Relaxed structures from a DFT study of interstitial F in Ge4Se3S (P-1)

They can include metastable forms and reference structures, such as a clean host or a free molecule. Learned potentials proposed many of the starting structures, and made any amorphous part.

A periodic cell (FGe72S18Se54, charge +1), relaxed in r2SCAN+rVV10:
145
Lattice="7.2487 8.5952 -10.8559 7.1351 8.7137 10.8612 10.3895 -8.62 10.8881" pbc="T T T"
S 5.518 6.371 -7.055
Se 7.844 9.305 -6.949
Ge 7.907 6.752 -6.723
Ge 7.583 4.613 -4.132
Ge 13.434 4.616 -4.102
Ge 10.034 7.588 -4.105
Ge 12.354 10.393 -4.106
Se 10.089 5.028 -3.829
S 12.421 7.968 -3.776
Se 9.019 10.8 -3.834
Se 4.817 2.161 -1.721
Se 10.611 2.152 -1.617
Se 7.097 5.048 -1.635
Se 13.006 5.058 -1.604
Se 9.5 7.934 -1.617
Se 11.932 10.841 -1.614
Ge 8.111 1.796 -1.431
Ge 13.925 1.827 -1.399
Ge 4.579 4.754 -1.375
Ge 6.972 7.606 -1.427
Ge 12.857 7.604 -1.409
Ge 11.778 13.388 -1.431
Ge 10.497 4.689 -1.326
Ge 9.416 10.474 -1.331
Ge 6.06 1.036 1.387
Ge 11.948 1.036 1.374
Ge 17.836 1.005 1.437
Ge 8.503 3.895 1.438
Ge 10.858 6.81 1.362
Ge 16.744 6.804 1.384
Ge 15.671 12.593 1.363
Ge 14.393 3.894 1.467
Ge 13.318 9.673 1.457
Se 3.549 0.69 1.64
Se 9.43 0.677 1.641
Se 5.979 3.572 1.646
Se 8.352 6.445 1.628
Se 10.787 9.341 1.621
Se 13.158 12.217 1.628
Se 15.575 15.126 1.645
Se 15.304 0.669 1.678
Se 11.864 3.57 1.658
Se 17.76 3.551 1.695
Se 14.232 6.44 1.668
Se 16.654 9.341 1.654
S 4.144 -2.217 3.821
S 10.018 -2.229 3.815
S 8.94 3.538 3.809
S 14.825 3.534 3.836
S 7.862 9.324 3.783
S 13.755 9.312 3.842
Se 10.191 12.252 3.834
Se 6.471 0.708 3.879
Se 12.343 0.699 3.882
S 3.073 3.558 3.859
Se 5.398 6.488 3.856
Se 11.284 6.458 3.886
Se 17.158 6.472 3.886
Se 16.071 12.253 3.866
Ge 6.529 -1.844 4.145
Ge 12.398 -1.85 4.147
Ge 3.131 1.123 4.142
Ge 9.001 1.113 4.134
Ge 5.46 3.929 4.143
Ge 11.327 3.888 4.146
Ge 7.913 6.902 4.104
Ge 10.246 9.704 4.084
Ge 16.157 9.702 4.144
Ge 12.716 12.666 4.106
Ge 14.876 1.111 4.161
Ge 17.219 3.912 4.162
Ge 13.827 6.874 4.163
Ge 19.677 6.901 4.164
Ge 10.049 7.396 6.472
Ge 12.557 10.439 6.532
Ge 11.005 1.786 6.74
Ge 7.592 4.741 6.725
Ge 13.501 4.724 6.739
Ge 15.827 7.523 6.745
Ge 18.271 10.505 6.741
Ge 12.055 -3.826 6.776
Ge 8.659 -1.009 6.757
Ge 14.557 -0.99 6.759
Ge 16.886 1.774 6.761
Ge 19.351 4.729 6.756
Ge 21.636 7.538 6.763
Se 8.712 -3.564 7.027
Se 14.577 -3.559 7.015
Se 7.635 2.206 7.03
Se 13.529 2.178 7.04
S 10.014 5.047 7.025
Se 12.531 7.91 6.979
Se 18.345 7.956 7.042
S 14.859 10.881 7.033
S 16.94 -0.654 7.092
S 11.051 -0.636 7.083
S 15.879 5.105 7.085
S 21.737 5.12 7.087
S 20.65 10.903 7.081
Ge 9.719 10.224 8.806
Se 9.493 7.918 9.136
Se 10.567 2.228 9.244
Se 12.963 5.073 9.236
Se 7.064 5.153 9.216
Se 15.394 7.973 9.245
Se 9.185 -6.433 9.256
Se 11.625 -3.494 9.253
Se 8.137 -0.659 9.25
Se 14.016 -0.685 9.254
Se 16.452 2.21 9.262
Se 18.831 5.087 9.253
Se 21.251 7.993 9.266
Ge 10.442 4.751 9.418
Ge 9.112 -3.89 9.528
Ge 11.477 -0.97 9.458
Ge 8.052 1.876 9.535
Ge 16.308 4.752 9.463
Ge 12.889 7.6 9.524
Ge 6.905 7.681 9.491
Ge 13.944 1.849 9.551
Ge 18.742 7.614 9.554
F 12.098 -6.333 10.155
Ge 15.359 -1.792 12.245
Ge 14.283 3.99 12.221
Ge 20.164 3.979 12.22
Ge 11.931 1.081 12.311
Ge 17.803 1.069 12.301
Ge 16.722 6.849 12.303
Ge 22.602 6.847 12.331
Ge 10.851 6.864 12.319
Ge 13.046 -4.703 12.376
Se 12.857 -2.145 12.539
Se 15.28 0.738 12.523
Se 11.769 3.629 12.496
Se 17.651 3.613 12.507
Se 14.197 6.522 12.511
Se 20.08 6.509 12.526
S 12.361 0.734 14.69
Se 14.689 3.652 14.726
Ge 14.742 1.103 15.008
Ge 11.349 4.072 14.991
Ge 17.215 4.061 14.993
Ge 16.736 1.909 17.64
S 19.206 2.359 17.8
Se 16.921 -0.614 17.881

A periodic cell (FGe72S18Se54, atomic moments summing to 0.6 μB), relaxed in r2SCAN+rVV10:
145
Lattice="7.2487 8.5952 -10.8559 7.1351 8.7137 10.8612 10.3895 -8.62 10.8881" pbc="T T T"
S 5.504 6.377 -7.056
Se 7.841 9.304 -6.979
Ge 7.889 6.756 -6.714
Ge 7.589 4.616 -4.136
Ge 10.027 7.596 -4.119
Ge 12.349 10.388 -4.113
Se 10.097 5.04 -3.84
S 12.413 7.966 -3.789
Se 4.956 2.17 -1.585
Se 10.629 2.152 -1.622
Se 7.123 5.082 -1.646
Se 13.007 5.063 -1.621
Se 9.495 7.942 -1.631
Se 11.914 10.836 -1.621
Ge 8.102 1.832 -1.443
Ge 13.922 1.836 -1.401
Ge 4.622 4.71 -1.353
Ge 6.969 7.622 -1.442
Ge 12.853 7.605 -1.419
Ge 11.761 13.38 -1.439
Ge 10.503 4.683 -1.334
Ge 9.402 10.477 -1.347
Ge 6.062 1.04 1.383
Ge 11.949 1.05 1.36
Ge 17.85 1.002 1.387
Ge 8.507 3.906 1.438
Ge 14.391 3.895 1.443
Ge 10.861 6.832 1.366
Ge 16.743 6.81 1.363
Ge 15.659 12.593 1.361
Ge 13.294 9.678 1.451
Se 3.552 0.685 1.641
Se 9.432 0.685 1.636
Se 17.77 3.546 1.649
Se 11.864 3.586 1.644
Se 14.233 6.44 1.645
Se 8.352 6.452 1.632
Se 16.643 9.346 1.641
Se 10.77 9.362 1.65
Se 13.15 12.222 1.633
Se 15.317 0.667 1.659
Se 5.985 3.58 1.655
Se 15.57 15.124 1.659
S 4.142 -2.226 3.824
S 10.017 -2.218 3.8
S 8.953 3.547 3.807
S 14.832 3.537 3.812
S 3.07 3.558 3.822
S 7.83 9.341 3.769
S 13.736 9.315 3.823
Se 10.172 12.278 3.811
Se 6.481 0.706 3.88
Se 12.348 0.705 3.863
Se 5.396 6.491 3.854
Se 11.274 6.48 3.873
Se 17.154 6.461 3.863
Se 16.059 12.238 3.861
Ge 6.528 -1.848 4.145
Ge 12.406 -1.849 4.136
Ge 3.125 1.129 4.133
Ge 9.013 1.122 4.131
Ge 14.879 1.114 4.141
Ge 5.451 3.937 4.145
Ge 11.34 3.919 4.136
Ge 17.226 3.903 4.124
Ge 7.912 6.924 4.115
Ge 13.804 6.887 4.134
Ge 10.206 9.736 4.131
Ge 16.13 9.685 4.131
Ge 12.694 12.671 4.115
Ge 6.186 -3.986 6.739
Ge 8.66 -1.013 6.733
Ge 10.994 1.782 6.741
Ge 16.866 1.775 6.746
Ge 7.589 4.734 6.712
Ge 13.47 4.741 6.745
Ge 19.34 4.748 6.743
Ge 9.965 7.438 6.729
Ge 12.514 10.498 6.722
Ge 18.261 10.522 6.741
Ge 11.983 -3.784 6.758
Ge 14.541 -1.038 6.753
Ge 15.801 7.546 6.751
Se 8.715 -3.569 7.017
Se 14.554 -3.596 7.032
Se 7.631 2.199 7.018
Se 13.521 2.188 7.021
Se 19.392 2.197 7.037
S 10.007 5.038 7.033
Se 12.493 7.932 7.013
Se 18.328 7.971 7.023
S 14.869 10.887 7.032
S 16.926 -0.653 7.077
S 11.043 -0.635 7.069
S 15.852 5.123 7.075
S 21.729 5.123 7.08
S 20.638 10.905 7.074
Ge 9.814 10.134 8.609
Se 9.176 -6.427 9.248
Se 11.605 -3.501 9.246
Se 8.131 -0.673 9.226
Se 14.004 -0.69 9.24
Se 10.564 2.194 9.236
Se 16.434 2.218 9.243
Se 7.035 5.104 9.202
Se 12.934 5.071 9.242
Se 18.811 5.096 9.235
Se 9.516 7.757 9.299
Se 15.38 7.996 9.251
Se 21.244 8.001 9.255
Ge 10.404 4.739 9.414
Ge 16.286 4.763 9.446
Ge 9.102 -3.892 9.531
Ge 11.465 -0.979 9.451
Ge 13.923 1.844 9.527
Ge 8.053 1.857 9.524
Ge 6.955 7.627 9.514
Ge 12.876 7.603 9.527
Ge 18.733 7.63 9.529
F 12.181 -6.429 9.99
Ge 15.366 -1.789 12.237
Ge 14.275 3.992 12.215
Ge 20.168 3.99 12.2
Ge 13.054 -4.718 12.321
Ge 11.924 1.076 12.297
Ge 17.801 1.068 12.287
Ge 22.602 6.844 12.32
Ge 10.849 6.859 12.319
Ge 16.72 6.856 12.294
Se 12.864 -2.157 12.515
Se 15.276 0.744 12.504
Se 11.763 3.623 12.492
Se 17.653 3.616 12.482
Se 14.197 6.526 12.51
Se 20.077 6.523 12.504
S 12.355 0.724 14.67
Se 14.681 3.648 14.714
Ge 12.426 -1.702 14.997
Ge 14.742 1.096 14.996
Ge 11.338 4.06 14.987
Ge 17.213 4.069 14.964
Ge 14.436 -1.046 17.622
Ge 16.668 1.961 17.617
S 19.019 2.509 17.686
Se 16.963 -0.59 17.898

A periodic cell (FGe32S8Se24, charge -1), relaxed in r2SCAN+rVV10:
65
Lattice="-11.7588 0.0165 -0.0215 3.5389 -2.9523 -10.8487 -3.7098 -11.5476 0.0072" pbc="T T T"
Ge -11.796 -13.395 -9.551
Ge -1.029 -7.713 -9.565
Ge -5.945 -13.381 -9.52
Ge -3.431 -10.629 -9.471
Ge -9.32 -10.473 -9.457
Ge -6.992 -7.561 -9.541
Ge 1.373 -4.837 -9.483
Se -2.54 -13.834 -9.303
Se -8.444 -13.533 -9.293
Se -0.095 -10.87 -9.265
Se -3.527 -8.1 -9.293
Se -9.489 -7.913 -9.27
Se -1.158 -5.189 -9.328
Se -7.199 -5.074 -9.286
Se -5.947 -10.878 -9.187
Ge -4.633 -4.622 -8.901
F -5.488 -3.888 -7.266
S -2.965 -10.999 -7.096
S -8.95 -10.669 -7.089
S -10.058 -5.073 -7.114
Se -1.771 -2.329 -7.052
Se -0.66 -8.009 -7.028
Se -6.441 -7.911 -7.04
Se -7.764 -2.05 -7.033
Ge -8.918 -13.154 -6.784
Ge -12.349 -10.574 -6.782
Ge -3.799 -7.887 -6.773
Ge -9.899 -7.467 -6.771
Ge -1.359 -4.917 -6.803
Ge -7.607 -4.624 -6.773
Ge 0.749 -1.876 -6.814
Ge -6.562 -10.416 -6.712
S -3.601 -5.586 -6.742
Ge -10.275 -9.696 -4.166
Ge -7.899 -6.912 -4.18
Ge 0.413 -3.994 -4.185
Ge -3.128 -1.193 -4.177
Ge -4.36 -9.77 -4.146
Ge -2.03 -6.998 -4.101
Ge -5.441 -3.972 -4.144
Ge -9.047 -1.133 -4.141
Se -10.235 -12.238 -3.855
Se -11.263 -6.515 -3.85
Se -4.324 -12.308 -3.843
S -1.973 -9.416 -3.77
S -7.876 -9.325 -3.841
Se -5.384 -6.51 -3.821
S -8.963 -3.564 -3.831
S -3.065 -3.591 -3.772
Se -10.765 -9.355 -1.665
Se -4.906 -9.376 -1.654
Se -8.357 -6.429 -1.667
Se -11.849 -3.604 -1.697
Se -6.004 -3.564 -1.672
Se -3.612 -0.653 -1.684
Se -2.481 -6.477 -1.616
Se -9.439 -0.707 -1.629
Ge -7.433 -9.677 -1.454
Ge -8.525 -3.895 -1.458
Ge -13.284 -9.724 -1.409
Ge -2.602 -3.943 -1.406
Ge -6.102 -1.029 -1.355
Ge -4.984 -6.852 -1.321
Ge -10.842 -6.826 -1.339
Ge -0.187 -1.103 -1.332

A periodic cell (FGe32S8Se24, charge +1), relaxed in r2SCAN+rVV10:
65
Lattice="-11.7588 0.0165 -0.0215 3.5389 -2.9523 -10.8487 -3.7098 -11.5476 0.0072" pbc="T T T"
Ge -6.02 -13.324 -9.768
Ge -3.561 -10.429 -9.679
Ge -11.58 -13.455 -9.487
Ge -6.936 -7.652 -9.528
Ge -1.064 -7.725 -9.504
Se -2.394 -13.905 -9.4
Ge -9.283 -10.571 -9.421
Ge 1.415 -4.988 -9.377
Ge -4.5 -4.776 -9.428
Se -8.428 -13.774 -9.197
Se -0.045 -10.963 -9.213
Se -6.031 -10.837 -9.231
Se -9.442 -8.04 -9.219
Se -3.585 -7.98 -9.195
Se -1.102 -5.204 -9.192
Se -7.006 -5.13 -9.18
Ge -3.281 -13.106 -7.381
S -2.984 -10.925 -7.14
Se -1.807 -2.223 -7.106
S -8.882 -10.901 -7.024
Se -0.632 -8.083 -6.996
Se -6.533 -7.961 -6.997
S -9.912 -5.217 -7.047
S -4 -5.125 -7.041
Se -7.594 -2.222 -6.988
Ge -8.816 -13.315 -6.66
Ge -12.273 -10.606 -6.745
Ge -6.5 -10.49 -6.675
Ge -9.855 -7.626 -6.708
Ge -4.017 -7.535 -6.653
Ge -7.532 -4.781 -6.689
Ge -1.613 -4.815 -6.703
F 1.304 -2.373 -6.097
Ge -10.212 -9.776 -4.111
Ge -4.33 -9.781 -4.111
Ge -1.99 -6.979 -4.098
Ge -7.9 -6.932 -4.128
Ge -11.344 -3.995 -4.071
Ge -5.423 -3.957 -4.12
Ge -3.076 -1.161 -4.109
Ge -8.972 -1.139 -4.078
Se -10.133 -12.302 -3.817
Se -4.261 -12.317 -3.83
S -7.834 -9.356 -3.819
S -1.95 -9.384 -3.753
Se -11.241 -6.557 -3.792
Se -5.381 -6.511 -3.848
S -8.94 -3.573 -3.76
S -3.035 -3.575 -3.788
Se -10.738 -9.386 -1.594
Se -4.867 -9.374 -1.643
Se -8.33 -6.477 -1.602
Se -2.464 -6.482 -1.611
Se -11.836 -3.594 -1.577
Se -5.939 -3.611 -1.626
Se -9.404 -0.707 -1.574
Se -3.504 -0.713 -1.622
Ge -7.38 -9.721 -1.466
Ge -13.268 -9.728 -1.398
Ge -4.955 -6.851 -1.352
Ge -8.472 -3.922 -1.416
Ge -2.598 -3.946 -1.413
Ge -10.834 -6.851 -1.291
Ge -5.997 -1.09 -1.332
Ge -0.153 -1.082 -1.325

A periodic cell (FGe32S8Se24, charge -1), relaxed in r2SCAN+rVV10:
65
Lattice="-11.7588 0.0165 -0.0215 3.5389 -2.9523 -10.8487 -3.7098 -11.5476 0.0072" pbc="T T T"
Ge -11.741 -13.449 -9.607
Ge -5.859 -13.423 -9.508
Se -0.046 -10.931 -9.519
Ge -9.288 -10.554 -9.511
Ge -1.057 -7.669 -9.473
Ge -6.951 -7.649 -9.532
Ge -3.409 -10.571 -9.397
Ge -4.515 -4.783 -9.437
Ge 1.368 -4.792 -9.42
Se -8.365 -13.795 -9.224
Se -2.475 -13.809 -9.208
Se -5.945 -10.895 -9.209
Se -9.442 -8.024 -9.228
Se -3.557 -8.038 -9.177
Se -7.037 -5.122 -9.235
Se -1.153 -5.134 -9.199
S -8.868 -10.933 -7.095
S -2.905 -10.945 -7.052
S -9.931 -5.148 -7.064
S -4.06 -5.132 -7.06
Se -7.604 -2.175 -7.057
Ge -12.221 -10.593 -6.961
Se -6.537 -7.971 -7.018
Se -0.638 -8.025 -6.988
Se -1.724 -2.199 -7.012
Ge -8.791 -13.335 -6.718
Ge -2.897 -13.344 -6.685
Ge -6.492 -10.522 -6.722
Ge -9.884 -7.57 -6.701
Ge -4.018 -7.54 -6.68
Ge -7.551 -4.735 -6.737
Ge -1.673 -4.738 -6.707
F -12.239 -10.676 -4.694
Ge -10.248 -9.878 -4.252
Ge -8.917 -1.224 -4.218
Ge -6.87 -12.614 -4.093
Ge -7.897 -7.013 -4.097
Ge -11.226 -3.995 -4.137
Ge -5.469 -3.932 -4.096
Ge -4.595 -9.578 -4.04
Ge -2.188 -6.741 -4.048
Se -10.086 -12.417 -3.802
Se -4.359 -12.158 -3.843
Se -11.348 -6.512 -3.848
Se -5.388 -6.487 -3.805
S -8.858 -3.763 -3.756
S -3.088 -3.488 -3.784
S -7.741 -9.392 -3.747
S -2.293 -9.061 -3.671
Se -10.83 -9.405 -1.766
Se -11.843 -3.532 -1.671
Se -9.446 -0.611 -1.74
Se -8.336 -6.569 -1.588
Se -2.496 -6.305 -1.569
Se -5.948 -3.641 -1.59
Se -3.544 -0.684 -1.577
Se -4.961 -9.331 -1.545
Ge -7.468 -9.682 -1.39
Ge -13.345 -9.637 -1.444
Ge -10.855 -6.901 -1.375
Ge -8.482 -4.027 -1.416
Ge -2.613 -3.792 -1.412
Ge -0.161 -1.023 -1.388
Ge -4.987 -6.788 -1.263
Ge -6.035 -1.105 -1.294

A periodic cell (FGe32S8Se24, charge +1), relaxed in HSE06:
65
Lattice="-11.7588 0.0165 -0.0215 3.5389 -2.9523 -10.8487 -3.7098 -11.5476 0.0072" pbc="T T T"
Ge -5.905 -13.417 -9.45
Ge -1.099 -7.653 -9.492
Ge -6.988 -7.624 -9.486
Ge -11.779 -13.431 -9.441
Ge -3.472 -10.554 -9.412
Ge -4.535 -4.76 -9.374
Ge 1.345 -4.801 -9.378
Ge -9.299 -10.55 -9.318
Se -2.522 -13.813 -9.161
Se -5.992 -10.889 -9.174
Se -0.074 -10.913 -9.162
Se -9.481 -8.008 -9.178
Se -3.601 -8.022 -9.192
Se -7.054 -5.099 -9.175
Se -1.175 -5.125 -9.181
Se -8.392 -13.781 -9.111
S -3 -10.914 -7.046
Se -6.544 -7.967 -6.991
Se -0.675 -7.994 -6.99
S -9.977 -5.129 -7.028
S -4.082 -5.142 -7.022
Se -1.749 -2.207 -6.967
S -8.864 -10.904 -6.913
Se -7.616 -2.23 -6.915
Ge -2.953 -13.314 -6.701
Ge -6.458 -10.501 -6.679
Ge -0.623 -10.531 -6.73
Ge -4.02 -7.551 -6.699
Ge -9.926 -7.531 -6.711
Ge -7.587 -4.791 -6.682
Ge -1.703 -4.752 -6.698
Ge -5.078 -1.795 -6.621
Ge -10.02 -9.877 -4.404
Ge -8.829 -1.333 -4.424
Ge -4.509 -9.743 -4.051
Ge -7.892 -6.953 -4.138
Ge -2.061 -6.786 -4.065
Ge -5.44 -3.957 -4.098
Ge -11.317 -3.928 -4.116
Ge -3.137 -1.155 -4.105
S -2.042 -9.287 -3.87
Se -10.076 -12.366 -3.828
Se -4.331 -12.257 -3.785
S -7.738 -9.378 -3.808
Se -11.31 -6.456 -3.799
Se -5.399 -6.502 -3.791
S -8.903 -3.665 -3.812
S -3.063 -3.555 -3.757
Ge -12.874 -10.018 -2.016
Se -10.645 -9.367 -1.737
Se -9.413 -0.772 -1.704
Se -4.92 -9.348 -1.571
Se -8.379 -6.487 -1.622
Se -2.505 -6.382 -1.596
Se -5.952 -3.623 -1.603
Se -11.848 -3.537 -1.623
Se -3.529 -0.694 -1.594
Ge -7.402 -9.71 -1.399
Ge -8.471 -3.957 -1.416
Ge -2.631 -3.868 -1.381
Ge -10.881 -6.804 -1.309
Ge -4.997 -6.802 -1.29
Ge -6.019 -1.098 -1.28
Ge -0.219 -1.033 -1.3
F -13.726 -9.247 -0.701

A periodic cell (FGe32S8Se24, net moment 1 μB), relaxed in HSE06:
65
Lattice="-11.7588 0.0165 -0.0215 3.5389 -2.9523 -10.8487 -3.7098 -11.5476 0.0072" pbc="T T T"
Ge -11.749 -13.439 -9.462
Ge -5.893 -13.415 -9.457
Ge -1.085 -7.655 -9.509
Ge -6.982 -7.634 -9.496
Ge -9.298 -10.566 -9.375
Ge -3.458 -10.556 -9.423
Ge -4.534 -4.752 -9.388
Ge 1.353 -4.792 -9.388
Se -2.501 -13.811 -9.159
Se -5.976 -10.887 -9.178
Se -0.067 -10.92 -9.171
Se -9.47 -8.013 -9.194
Se -3.584 -8.022 -9.195
Se -7.054 -5.11 -9.176
Se -1.166 -5.129 -9.192
Se -8.383 -13.778 -9.134
S -2.997 -10.924 -7.07
S -8.881 -10.905 -6.985
Se -6.547 -7.961 -7
Se -0.667 -7.977 -7.016
S -9.966 -5.137 -7.039
S -4.082 -5.136 -7.03
Se -1.744 -2.193 -6.971
Se -7.63 -2.201 -6.94
Ge -2.939 -13.317 -6.687
Ge -6.494 -10.505 -6.687
Ge -0.624 -10.518 -6.712
Ge -9.916 -7.543 -6.712
Ge -4.021 -7.542 -6.704
Ge -7.585 -4.751 -6.687
Ge -1.699 -4.739 -6.706
Ge -8.813 -13.319 -6.645
Ge -10.094 -9.784 -4.152
Ge -4.561 -9.695 -4.07
Ge -7.893 -6.948 -4.127
Ge -2.14 -6.726 -4.107
Ge -11.321 -3.982 -4.115
Ge -5.445 -3.939 -4.092
Ge -8.927 -1.289 -4.143
Ge -3.102 -1.129 -4.08
S -2.205 -9.144 -4.008
Se -10.12 -12.326 -3.782
Se -4.289 -12.238 -3.769
S -7.755 -9.369 -3.792
Se -11.337 -6.512 -3.806
Se -5.396 -6.493 -3.795
S -8.906 -3.677 -3.794
S -3.072 -3.534 -3.744
Ge -12.79 -10.126 -2.225
Se -10.517 -9.364 -1.603
Se -4.913 -9.331 -1.58
Se -8.35 -6.49 -1.625
Se -2.524 -6.401 -1.61
Se -11.876 -3.593 -1.633
Se -5.963 -3.606 -1.6
Se -9.379 -0.954 -1.551
Se -3.527 -0.671 -1.583
Ge -7.404 -9.676 -1.388
Ge -8.489 -3.948 -1.415
Ge -2.646 -3.9 -1.371
Ge -10.839 -6.839 -1.307
Ge -5.006 -6.807 -1.282
Ge -6.012 -1.085 -1.27
Ge -0.166 -1.101 -1.276
F -13.654 -9.357 -0.879

A periodic cell (FGe32S8Se24, charge -1), relaxed in HSE06:
65
Lattice="-11.7588 0.0165 -0.0215 3.5389 -2.9523 -10.8487 -3.7098 -11.5476 0.0072" pbc="T T T"
Ge -11.781 -13.367 -9.577
Ge -1.069 -7.701 -9.587
Ge -5.889 -13.462 -9.464
Ge -9.335 -10.441 -9.465
Ge -6.963 -7.57 -9.497
Ge 1.41 -4.807 -9.47
Ge -3.439 -10.696 -9.448
Ge -4.468 -4.834 -9.445
Se -2.508 -13.808 -9.269
Se -0.105 -10.848 -9.265
Se -3.557 -8.184 -9.282
Se -9.478 -7.904 -9.278
Se -1.093 -5.16 -9.314
Se -5.968 -10.936 -9.203
Se -8.359 -13.863 -9.132
Se -6.981 -5.069 -9.111
S -3.753 -5.429 -7.21
S -2.964 -11 -7.086
S -8.958 -10.71 -7.133
Se -0.676 -7.999 -7.053
S -10.076 -5.081 -7.142
Se -7.738 -2.053 -7.075
Se -6.471 -7.96 -7.031
Se -1.699 -2.332 -7.016
Ge -0.59 -10.556 -6.771
Ge -6.596 -10.476 -6.751
Ge -3.871 -7.741 -6.812
Ge -9.929 -7.454 -6.782
Ge -1.456 -4.911 -6.827
Ge 0.81 -1.868 -6.766
Ge -8.909 -13.245 -6.665
Ge -7.571 -4.589 -6.633
F -5.577 -3.798 -6.183
Ge -2.02 -6.962 -4.168
Ge -7.913 -6.918 -4.162
Ge -3.14 -1.156 -4.154
Ge -9.004 -1.15 -4.151
Ge -4.37 -9.756 -4.133
Ge -10.25 -9.742 -4.125
Ge -11.306 -3.956 -4.141
Se -11.262 -6.506 -3.853
Ge -5.584 -3.89 -3.905
Se -10.191 -12.3 -3.804
Se -4.314 -12.295 -3.836
S -1.988 -9.362 -3.779
S -7.875 -9.332 -3.794
Se -5.402 -6.479 -3.847
S -8.937 -3.543 -3.76
S -3.147 -3.546 -3.771
Se -2.495 -6.455 -1.682
Se -11.861 -3.582 -1.665
Se -9.442 -0.678 -1.658
Se -10.769 -9.358 -1.638
Se -4.894 -9.361 -1.65
Se -8.363 -6.452 -1.648
Se -3.572 -0.684 -1.644
Ge -13.289 -9.694 -1.432
Ge -7.413 -9.704 -1.425
Ge -4.99 -6.828 -1.371
Ge -8.513 -3.924 -1.356
Ge -2.637 -3.925 -1.44
Ge -10.85 -6.831 -1.346
Se -5.996 -3.569 -1.33
Ge -0.185 -1.071 -1.349
Ge -6.061 -1.033 -1.265

A periodic cell (FGe32S8Se24, charge +1), relaxed in DD-RSH-CAM:
65
Lattice="-11.7588 0.0165 -0.0215 3.5389 -2.9523 -10.8487 -3.7098 -11.5476 0.0072" pbc="T T T"
Ge -11.776 -13.44 -9.454
Ge -5.91 -13.421 -9.46
Ge -1.101 -7.659 -9.505
Ge -6.988 -7.631 -9.502
Ge -3.471 -10.553 -9.418
Ge -4.535 -4.761 -9.376
Ge 1.348 -4.803 -9.382
Ge -9.296 -10.555 -9.325
Se -2.518 -13.809 -9.156
Se -5.993 -10.891 -9.167
Se -0.077 -10.918 -9.162
Se -9.484 -8.013 -9.172
Se -3.603 -8.019 -9.191
Se -7.057 -5.108 -9.169
Se -1.176 -5.131 -9.172
Se -8.399 -13.782 -9.12
S -3 -10.916 -7.044
Se -6.549 -7.957 -6.993
Se -0.68 -7.985 -6.99
S -9.977 -5.13 -7.025
S -4.078 -5.143 -7.017
Se -1.751 -2.199 -6.964
S -8.862 -10.897 -6.913
Se -7.623 -2.221 -6.914
Ge -2.954 -13.315 -6.686
Ge -6.459 -10.492 -6.668
Ge -0.624 -10.526 -6.723
Ge -4.022 -7.55 -6.688
Ge -9.929 -7.528 -6.696
Ge -7.59 -4.784 -6.67
Ge -1.702 -4.748 -6.684
Ge -5.083 -1.789 -6.613
Ge -10.019 -9.871 -4.411
Ge -8.834 -1.341 -4.432
Ge -4.506 -9.745 -4.062
Ge -7.894 -6.958 -4.149
Ge -2.062 -6.789 -4.079
Ge -5.438 -3.962 -4.108
Ge -11.314 -3.934 -4.123
Ge -3.131 -1.158 -4.117
S -2.043 -9.287 -3.878
Se -10.081 -12.363 -3.821
Se -4.322 -12.258 -3.788
S -7.736 -9.378 -3.809
Se -11.31 -6.466 -3.802
Se -5.399 -6.51 -3.794
S -8.905 -3.673 -3.815
S -3.063 -3.557 -3.761
Ge -12.886 -10.011 -2.01
Se -10.651 -9.372 -1.733
Se -9.402 -0.761 -1.708
Se -4.913 -9.346 -1.575
Se -8.375 -6.476 -1.624
Se -2.501 -6.396 -1.596
Se -5.948 -3.621 -1.604
Se -11.849 -3.53 -1.623
Se -3.525 -0.693 -1.597
Ge -7.404 -9.704 -1.392
Ge -8.472 -3.945 -1.411
Ge -2.631 -3.878 -1.379
Ge -10.879 -6.807 -1.3
Ge -4.997 -6.798 -1.28
Ge -6.017 -1.096 -1.26
Ge -0.206 -1.023 -1.289
F -13.725 -9.255 -0.716

A periodic cell (FGe32S8Se24, net moment 1 μB), relaxed in DD-RSH-CAM:
65
Lattice="-11.7588 0.0165 -0.0215 3.5389 -2.9523 -10.8487 -3.7098 -11.5476 0.0072" pbc="T T T"
Ge -11.748 -13.44 -9.475
Ge -5.893 -13.417 -9.468
Ge -1.083 -7.658 -9.521
Ge -6.981 -7.633 -9.508
Ge -9.297 -10.569 -9.378
Ge -3.457 -10.561 -9.428
Ge -4.531 -4.755 -9.391
Ge 1.355 -4.797 -9.39
Se -2.5 -13.813 -9.158
Se -5.98 -10.887 -9.178
Se -0.07 -10.92 -9.177
Se -9.469 -8.014 -9.193
Se -3.583 -8.025 -9.193
Se -7.054 -5.107 -9.177
Se -1.167 -5.131 -9.193
Se -8.385 -13.777 -9.133
S -2.996 -10.92 -7.066
S -8.881 -10.902 -6.98
Se -6.555 -7.957 -6.998
Se -0.675 -7.974 -7.014
S -9.968 -5.136 -7.031
S -4.083 -5.133 -7.023
Se -1.748 -2.189 -6.968
Se -7.636 -2.198 -6.94
Ge -2.94 -13.314 -6.677
Ge -6.494 -10.503 -6.676
Ge -0.621 -10.519 -6.705
Ge -9.92 -7.542 -6.701
Ge -4.025 -7.539 -6.694
Ge -7.586 -4.75 -6.677
Ge -1.7 -4.739 -6.696
Ge -8.815 -13.316 -6.633
Ge -10.096 -9.786 -4.164
Ge -8.924 -1.281 -4.156
Ge -4.562 -9.692 -4.075
Ge -7.89 -6.95 -4.138
Ge -2.141 -6.73 -4.118
Ge -11.319 -3.981 -4.126
Ge -5.447 -3.938 -4.103
Ge -3.099 -1.138 -4.088
S -2.199 -9.153 -4.008
Se -10.113 -12.329 -3.784
Se -4.284 -12.238 -3.772
S -7.753 -9.371 -3.797
Se -11.336 -6.514 -3.807
Se -5.389 -6.494 -3.797
S -8.906 -3.673 -3.797
S -3.071 -3.545 -3.751
Ge -12.794 -10.124 -2.222
Se -10.521 -9.372 -1.6
Se -4.915 -9.334 -1.575
Se -8.351 -6.488 -1.626
Se -2.523 -6.398 -1.614
Se -11.873 -3.594 -1.633
Se -5.959 -3.611 -1.598
Se -3.524 -0.664 -1.584
Se -9.375 -0.946 -1.547
Ge -7.41 -9.668 -1.382
Ge -8.49 -3.942 -1.413
Ge -2.649 -3.893 -1.367
Ge -10.841 -6.84 -1.295
Ge -5.006 -6.807 -1.271
Ge -6.01 -1.088 -1.257
Ge -0.168 -1.098 -1.264
F -13.646 -9.368 -0.895
